Relaxed point defects in HgCdTe2 (R3m)

Each is one defect in a periodic cell, named by the atoms that it adds and removes. Nearby atoms may have rearranged, and its site needn't be the most stable one. Unless it was free, the lattice is the bulk crystal's, which may come from another functional.

One interstitial Ag atom (AgCd12Hg12Te24), relaxed in r2SCAN+rVV10 with the lattice free:
49
Lattice="9.2876 0.003 0.002 4.6411 -8.0448 0.002 -0.0049 0.0028 -22.5277" pbc="T T T"
Hg 9.326 -8.006 -22.517
Hg 11.601 -4.066 -22.517
Te 6.95 -4.008 -19.898
Te 2.334 -4.038 -19.682
Te 0.037 -0.017 -19.725
Te 4.668 0.004 -19.682
Cd 9.252 -5.337 -18.867
Cd 4.655 -5.4 -18.813
Cd 2.348 -1.351 -18.809
Cd 7.008 -1.324 -18.813
Ag 6.512 -3.755 -17.094
Te 9.005 -5.194 -16.02
Te 2.383 -1.372 -15.975
Te 4.503 -5.455 -15.924
Te 6.979 -1.166 -15.924
Hg 6.839 -6.8 -14.969
Hg 4.694 -2.706 -14.982
Hg 9.313 -2.516 -14.969
Hg 11.227 -6.477 -14.912
Te 6.961 -6.693 -12.157
Te 4.644 -2.677 -12.169
Te 9.281 -2.675 -12.157
Te 11.59 -6.687 -12.131
Cd 0.004 0.002 -11.253
Cd 2.319 -4.005 -11.228
Cd 6.956 -4.012 -11.234
Cd 4.631 0.001 -11.229
Te 9.27 -8.04 -8.415
Te 13.878 -8.008 -8.433
Te 2.314 -4.005 -8.417
Te 6.962 -4.015 -8.417
Hg 2.27 -1.306 -7.576
Hg 9.287 -5.357 -7.531
Hg 4.637 -5.337 -7.511
Hg 6.945 -1.341 -7.511
Te 4.645 -5.348 -4.665
Te 9.272 -5.349 -4.679
Te 2.297 -1.322 -4.724
Te 6.958 -1.342 -4.665
Cd 6.963 -6.713 -3.774
Cd 11.598 -6.692 -3.817
Cd 4.602 -2.652 -3.804
Cd 9.299 -2.667 -3.774
Te 11.612 -6.7 -0.967
Te 4.549 -2.622 -0.962
Te 6.976 -6.74 -0.936
Te 9.329 -2.664 -0.936
Hg 6.914 -3.987 -0.467
Hg 13.909 -8.026 -0.05

One interstitial Cu atom (Cd16CuHg16Te32), relaxed in r2SCAN+rVV10 with the lattice free:
65
Lattice="-9.238 -5.3656 -7.5443 0 -10.692 7.5166 -18.476 -10.692 7.5166" pbc="T T T"
Te -11.542 -9.373 -4.718
Cd -11.462 -6.713 -3.81
Te -20.794 -14.69 -0.978
Te -16.164 -14.707 -0.957
Te -11.544 -14.707 -0.957
Te -18.455 -10.777 -0.994
Te -9.253 -10.777 -0.994
Te -13.854 -10.71 -0.985
Te -6.931 -6.664 -0.976
Te -4.616 -2.752 -0.953
Hg -23.092 -16.05 -0.031
Hg -16.131 -12.051 0.012
Hg -11.578 -12.051 0.012
Hg -9.106 -8.17 0.01
Hg -13.854 -8.091 0.026
Te -16.166 -20.065 2.798
Te -25.401 -20.044 2.801
Te -20.784 -20.044 2.801
Te -13.854 -16.067 2.848
Te -23.092 -16.031 2.805
Te -18.49 -16.014 2.782
Te -9.218 -16.014 2.782
Te -16.155 -12.027 2.831
Te -11.554 -12.027 2.831
Te -6.919 -12.006 2.82
Te -9.245 -8.017 2.828
Te -4.616 -8.015 2.804
Cd -23.092 -21.373 3.732
Cd -25.4 -17.371 3.715
Cd -20.785 -17.371 3.715
Cd -16.247 -17.405 3.706
Cd -18.484 -13.351 3.729
Cd -9.224 -13.351 3.729
Cd -16.153 -9.356 3.746
Cd -11.556 -9.356 3.746
Cd -4.616 -5.355 3.73
Cd -13.854 -13.378 3.757
Cd -6.924 -9.338 3.762
Cd -2.309 -9.338 3.762
Cu -13.854 -17.025 5.363
Te -25.391 -25.382 6.538
Te -20.778 -17.356 6.54
Te -23.092 -21.365 6.555
Te -16.191 -17.351 6.562
Te -11.518 -17.351 6.562
Te -13.854 -13.358 6.573
Te -18.466 -13.34 6.555
Te -9.243 -13.34 6.555
Hg -4.616 -10.766 7.388
Hg -25.381 -22.723 7.504
Hg -20.804 -22.723 7.504
Hg -18.603 -18.863 7.527
Hg -23.092 -18.687 7.479
Hg -20.736 -14.698 7.513
Hg -16.168 -14.668 7.515
Hg -11.54 -14.668 7.515
Hg -6.973 -14.698 7.513
Hg -9.255 -10.672 7.484
Te -20.79 -22.698 10.336
Te -18.464 -18.709 10.345
Te -13.854 -18.681 10.34
Cd -18.464 -16.032 11.242
Cd -9.245 -16.032 11.242
Cd -23.092 -24.057 11.252
Hg -18.454 -21.365 15.001

One interstitial C atom (CCd16Hg16Te32), relaxed in r2SCAN+rVV10 with the lattice free:
65
Lattice="0.0279 -10.6567 7.5626 -9.1428 5.307 7.499 -18.3468 -10.6762 7.4668" pbc="T T T"
Te -2.172 -3.933 2.85
Te -4.511 -0.014 2.871
Te -6.788 -3.926 2.979
Cd -4.456 -5.324 3.765
Cd -6.833 -1.258 3.944
Te -11.443 -1.539 6.529
Te -11.422 -9.215 6.606
Te -2.194 -9.14 6.634
Te -4.51 -5.436 6.598
Te -9.064 -5.289 6.567
Te -6.762 -0.951 6.736
C -8.734 2.955 7.01
Hg -4.754 -2.741 7.307
Hg -8.877 -2.589 7.405
Hg -16.094 -6.861 7.545
Hg -11.427 -6.464 7.507
Hg -4.458 -10.494 7.626
Hg -6.842 -6.714 7.621
Te -9.047 -10.783 10.14
Te -18.212 -10.705 10.105
Te -11.328 -14.631 10.316
Te -13.7 -10.684 10.275
Te -11.543 -6.541 10.319
Te -18.284 -2.708 10.318
Te -9.058 -2.673 10.294
Te -13.68 -2.646 10.251
Te -16.012 -6.652 10.359
Te -6.846 -6.633 10.434
Te -20.644 -6.731 10.516
Cd -9.259 -8.02 10.741
Te -15.89 -14.617 10.854
Cd -11.39 -11.941 11.248
Cd -18.265 -8.135 11.185
Cd -13.741 -8.077 11.248
Cd -18.249 -0.053 11.224
Cd -18.304 -16.073 11.32
Cd -20.448 -11.874 11.269
Cd -20.599 -4.007 11.29
Cd -15.945 -3.965 11.263
Cd -11.387 -3.886 11.299
Cd -23.006 -8.082 11.395
Cd -16.016 -11.786 11.482
Te -9.374 -9.163 13.382
Te -13.788 -16.119 14.034
Te -18.351 -8.157 14.024
Te -20.619 -12.078 14.068
Te -13.694 -7.889 14.103
Te -25.251 -4.152 14.073
Te -15.971 -4.042 14.085
Te -18.252 -15.955 14.156
Te -23.127 -8.109 14.213
Te -15.961 -11.811 14.272
Hg -9.451 -5.731 14.522
Hg -18.334 -5.478 14.748
Hg -22.818 -5.409 14.823
Hg -13.827 -13.498 14.952
Hg -18.254 -13.244 15.033
Hg -20.772 -9.4 14.963
Hg -11.934 -9.71 15.227
Hg -20.512 -17.075 15.33
Hg -15.996 -9.084 15.252
Hg -25.808 -8.405 15.981
Te -22.82 -13.431 17.704
Cd -22.635 -10.839 18.696
Cd -25.107 -14.585 18.855

One interstitial Be atom (BeCd16Hg16Te32), relaxed in r2SCAN+rVV10 with the lattice free:
65
Lattice="9.1697 5.4428 7.5267 -9.1696 5.4429 7.5267 -18.3394 -10.7367 7.4211" pbc="T T T"
Te -6.904 -3.909 2.877
Te -4.609 0.177 2.895
Te 0.027 0.177 2.895
Cd -2.291 -1.18 3.723
Cd -6.883 -1.236 3.779
Te -11.46 -2.735 6.077
Te -6.922 -1.126 6.606
Te -4.613 2.791 6.641
Te 0.032 2.791 6.641
Hg -2.291 1.266 7.299
Hg -11.46 -6.591 7.392
Hg -16.171 -6.896 7.496
Hg -8.984 -2.795 7.508
Hg -4.678 -2.597 7.497
Hg -7.014 1.586 7.588
Hg 2.432 1.586 7.588
Hg -4.525 5.457 7.616
Hg -0.056 5.457 7.616
Be -11.46 1.962 7.725
Te -2.291 1.344 10.111
Te -11.46 1.664 10.163
Te -20.63 -6.599 10.3
Te -15.986 -6.599 10.32
Te -11.46 -6.541 10.264
Te -18.327 -2.578 10.319
Te -4.594 -2.578 10.319
Te -13.729 -2.479 10.304
Te -9.192 -2.479 10.304
Te -6.848 1.534 10.403
Te -4.547 5.571 10.451
Te -0.034 5.571 10.451
Cd -2.291 4.017 11.092
Cd -18.302 -7.885 11.25
Cd -20.63 -3.944 11.226
Cd -16.003 -3.897 11.202
Cd -11.46 -3.895 11.229
Cd -6.918 -3.898 11.202
Cd -13.7 0.233 11.186
Cd -9.221 0.233 11.186
Cd -13.677 -7.925 11.307
Cd -4.545 0.099 11.26
Cd -0.036 0.099 11.26
Cd -6.868 4.207 11.306
Te -25.224 -4.044 14.028
Te -16.036 -4.044 14.028
Te -13.798 0.183 14.031
Te -9.123 0.183 14.031
Te -11.46 4.042 14.038
Te -20.63 -3.878 14.055
Te -11.46 -3.738 14.052
Te -18.175 -0.053 14.081
Te -4.746 -0.053 14.081
Te -6.829 4.317 14.133
Te -4.347 8.316 14.268
Te -0.234 8.316 14.268
Hg -2.291 5.308 14.479
Hg -13.667 -5.189 15.019
Hg -9.254 -5.19 15.019
Hg -15.92 -1.453 15.023
Hg -11.46 -1.038 14.993
Hg -4.767 2.648 15.034
Hg -9.073 2.846 15.024
Te -16.105 -1.157 17.847
Cd -18.414 -2.482 18.833
Cd -13.789 -2.442 18.776

One interstitial B atom (BCd16Hg16Te32), relaxed in r2SCAN+rVV10 with the lattice free:
65
Lattice="-9.3089 -5.3745 -7.3826 -0.1838 -10.6578 7.5439 -18.8145 -10.8625 7.7051" pbc="T T T"
Te -11.912 -9.44 -4.429
Cd -14.238 -10.779 -3.496
Te -9.362 -10.661 -0.889
Te -7.171 -6.713 -0.929
Te -4.575 -2.654 -0.891
Te -16.498 -14.781 -0.704
Te -11.791 -14.793 -0.692
Te -21.005 -14.574 -0.702
Te -14.156 -10.699 -0.692
Hg -11.683 -12.001 -0.105
Hg -4.978 -8.13 0.102
Hg -9.488 -8.003 0.113
Hg -6.751 -4.083 0.113
Hg -2.466 -4.197 0.154
Hg -14.165 -16.017 0.275
Hg -23.337 -15.773 0.29
Hg -16.401 -12.142 0.275
Te -11.712 -12.018 2.742
Te -7.165 -12.059 2.935
Te -9.475 -8.059 2.935
Te -4.855 -8.059 2.924
Te -9.646 -16.08 3.038
Te -14.197 -8.197 3.038
Te -16.662 -20.033 3.102
Te -23.611 -16.281 3.061
Te -18.958 -16.201 3.058
Te -14.295 -16.084 3.115
Te -21.128 -12.296 3.102
Te -16.525 -12.221 3.115
Cd -14.009 -13.344 3.704
Cd -0.27 -5.412 3.71
Cd -25.94 -17.672 3.922
Cd -9.506 -13.362 3.863
Cd -11.773 -9.435 3.863
Cd -7.158 -9.388 3.855
Cd -2.593 -9.45 3.887
Cd -18.983 -21.42 3.993
Cd -21.256 -17.528 3.998
Cd -11.955 -17.409 3.955
Cd -23.49 -13.614 3.993
Cd -16.503 -9.532 3.955
Cd -16.627 -17.365 4.12
Cd -18.8 -13.601 4.12
Te -13.101 -12.82 6.337
Te -9.263 -13.413 6.681
Te -23.662 -21.6 6.776
Te -18.849 -21.381 6.814
Te -21.459 -17.645 6.811
Te -12.064 -17.421 6.773
Te -16.568 -9.62 6.773
Te -16.88 -17.211 7.024
Te -18.793 -13.897 7.024
Hg -15.263 -14.068 7.175
Hg -9.531 -10.759 7.583
Hg -11.468 -14.833 7.673
Hg -25.938 -22.962 7.818
Hg -21.174 -22.552 7.818
Hg -14.456 -18.634 7.764
Hg -18.814 -11.086 7.764
Hg -19.13 -18.783 7.859
B -17.001 -15.072 7.873
Te -16.853 -14.986 10.188
Te -12.045 -14.816 10.443
Te -19.085 -18.968 10.659
Cd -14.414 -16.138 11.305
